Relaxed crystal structures

Ho(NO3)3 (P21/c), relaxed in r2SCAN+D4:
{"group": "P2_1/c", "cell": {"a": 10.925, "b": 6.081, "c": 9.579, "beta": 92.49}, "sites": [["Ho", "4e", 0.2364, 0.1838, 0.2098], ["N", "4e", 0.0089, 0.1075, 0.6749], ["N", "4e", 0.2868, 0.7355, 0.1926], ["N", "4e", 0.3813, 0.2157, 0.9664], ["O", "4e", 0.0492, 0.2684, 0.0831], ["O", "4e", 0.0787, 0.0668, 0.7799], ["O", "4e", 0.0956, 0.53, 0.838], ["O", "4e", 0.2209, 0.6706, 0.5998], ["O", "4e", 0.2633, 0.2342, 0.9542], ["O", "4e", 0.3104, 0.5364, 0.1848], ["O", "4e", 0.3297, 0.6516, 0.7921], ["O", "4e", 0.4248, 0.1601, 0.0828], ["O", "4e", 0.4408, 0.245, 0.3642]]}

HoOBr (P4/nmm), relaxed in r2SCAN+D4:
{"group": "P4/nmm", "origin": 2, "cell": {"a": 3.797, "c": 8.387}, "sites": [["Ho", "2c", 0.25, 0.25, 0.1337], ["O", "2a", 0.75, 0.25, 0], ["Br", "2c", 0.25, 0.25, 0.6713]]}

HoOCl (P4/nmm), relaxed in r2SCAN+D4:
{"group": "P4/nmm", "origin": 2, "cell": {"a": 3.846, "c": 6.63}, "sites": [["Ho", "2c", 0.25, 0.25, 0.1673], ["O", "2a", 0.75, 0.25, 0], ["Cl", "2c", 0.25, 0.25, 0.6296]]}

Ho(IO3)3 (R-3), relaxed in r2SCAN+D4:
{"group": "R-3", "cell": {"a": 10.016, "c": 14.134}, "sites": [["Ho", "6c", 0, 0, 0.3278], ["I", "18f", 0.2909, -0.0004, 0.0821], ["O", "18f", 0.3674, 0.8702, 0.0765], ["O", "18f", 0.4749, 0.1753, 0.1027], ["O", "18f", 0.2724, 0.0286, 0.9572]]}

HoO(IO3) (Pca21), relaxed in r2SCAN+D4:
{"group": "Pca2_1", "cell": {"a": 5.559, "b": 10.835, "c": 5.47}, "sites": [["Ho", "4a", 0.0156, 0.0985, 0], ["I", "4a", 0.491, 0.3577, 0.9876], ["O", "4a", 0.2445, -0.0119, 0.2501], ["O", "4a", 0.3698, 0.2129, 1.1063], ["O", "4a", 0.8732, 0.2804, 0.219], ["O", "4a", 0.2628, 0.4317, 0.3313]]}

Ho3O4Cl (R-3m), relaxed in r2SCAN+D4:
{"group": "R-3m", "cell": {"a": 3.669, "c": 62.6}, "sites": [["Ho", "6c", 0, 0, 0.6894], ["Ho", "6c", 0, 0, 0.4013], ["Ho", "6c", 0, 0, 0.7804], ["O", "6c", 0, 0, 0.3468], ["O", "6c", 0, 0, 0.0453], ["O", "6c", 0, 0, 0.744], ["O", "6c", 0, 0, 0.4376], ["Cl", "6c", 0, 0, 0.1418]]}

Ho5O7Cl (R-3m), relaxed in r2SCAN+D4:
{"group": "R-3m", "cell": {"a": 3.651, "c": 97.156}, "sites": [["Ho", "6c", 0, 0, 0.6814], ["Ho", "6c", 0, 0, 0.3774], ["Ho", "6c", 0, 0, 0.7402], ["Ho", "6c", 0, 0, 0.4361], ["Ho", "6c", 0, 0, 0.7991], ["O", "6c", 0, 0, 0.342], ["O", "6c", 0, 0, 0.0294], ["O", "6c", 0, 0, 0.7168], ["O", "6c", 0, 0, 0.4008], ["O", "6c", 0, 0, 0.0881], ["O", "6c", 0, 0, 0.7756], ["O", "6c", 0, 0, 0.4596], ["Cl", "6c", 0, 0, 0.1506]]}

Ho3O4Cl (C2/m), relaxed in r2SCAN+D4:
{"group": "C2/m", "cell": {"a": 19.748, "b": 3.573, "c": 20.932, "beta": 94.16}, "sites": [["Ho", "4i", 0.0525, 0, 0.0752], ["Ho", "4i", 0.7349, 0, 0.071], ["Ho", "4i", 0.3947, 0, 0.0695], ["Ho", "4i", 0.6507, 0, 0.1969], ["Ho", "4i", 0.9699, 0, 0.2044], ["Ho", "4i", 0.3089, 0, 0.2088], ["Ho", "4i", 0.7634, 0, 0.3444], ["Ho", "4i", 0.4314, 0, 0.3437], ["Ho", "4i", 0.0969, 0, 0.3365], ["O", "4i", 0.2894, 0, 0.0335], ["O", "4i", 0.9419, 0, 0.0286], ["O", "4i", 0.6198, 0, 0.0785], ["O", "4i", 0.4935, 0, 0.1296], ["O", "4i", 0.2124, 0, 0.1427], ["O", "4i", 0.8542, 0, 0.1367], ["O", "4i", 0.0848, 0, 0.212], ["O", "4i", 0.4185, 0, 0.2374], ["O", "4i", 0.7561, 0, 0.2388], ["O", "4i", 0.9879, 0, 0.3119], ["O", "4i", 0.6496, 0, 0.3074], ["O", "4i", 0.3194, 0, 0.3192], ["Cl", "4i", 0.8838, 0, 0.4279], ["Cl", "4i", 0.2092, 0, 0.4252], ["Cl", "4i", 0.5508, 0, 0.4231]]}

Ho(IO3)3 (P21/c), relaxed in r2SCAN+D4:
{"group": "P2_1/c", "cell": {"a": 8.929, "b": 5.496, "c": 18.105, "beta": 87.26}, "sites": [["Ho", "4e", 0.1876, 0.1768, 0.8886], ["I", "4e", 0.1329, 0.5288, 0.7059], ["I", "4e", 0.4786, 0.709, 0.8333], ["I", "4e", 0.2088, 0.6619, 0.0374], ["O", "4e", 0.1831, 0.2806, 0.7666], ["O", "4e", 0.9635, 0.3954, 0.671], ["O", "4e", 0.262, 0.4629, 0.6284], ["O", "4e", 0.3573, 0.4917, 0.882], ["O", "4e", 0.4055, 0.9753, 0.881], ["O", "4e", 0.3954, 0.7472, 0.7455], ["O", "4e", 0.1673, 0.3716, 0.9975], ["O", "4e", 0.1392, 0.8714, 0.9722], ["O", "4e", 0.0571, 0.6588, 0.1088]]}

Ho4O5Cl2 (R-3m), relaxed in r2SCAN+D4:
{"group": "R-3m", "cell": {"a": 3.691, "c": 45.325}, "sites": [["Ho", "6c", 0, 0, 0.3643], ["Ho", "6c", 0, 0, 0.7605], ["O", "3a", 0, 0, 0], ["O", "6c", 0, 0, 0.7103], ["O", "6c", 0, 0, 0.4142], ["Cl", "6c", 0, 0, 0.1324]]}

Ho4O5Br2 (P-4m2), relaxed in r2SCAN+D4:
{"group": "P-4m2", "cell": {"a": 3.773, "c": 13.773}, "sites": [["Ho", "2g", 0, 0.5, 0.1098], ["Ho", "2g", 0, 0.5, 0.7244], ["O", "1a", 0, 0, 0], ["O", "2e", 0, 0, 0.2005], ["O", "2f", 0.5, 0.5, 0.1844], ["Br", "2g", 0, 0.5, 0.3947]]}

HoOI (P4/nmm), relaxed in r2SCAN+D4:
{"group": "P4/nmm", "origin": 2, "cell": {"a": 3.893, "c": 9.309}, "sites": [["Ho", "2c", 0.25, 0.25, 0.1157], ["O", "2a", 0.75, 0.25, 0], ["I", "2c", 0.25, 0.25, 0.681]]}
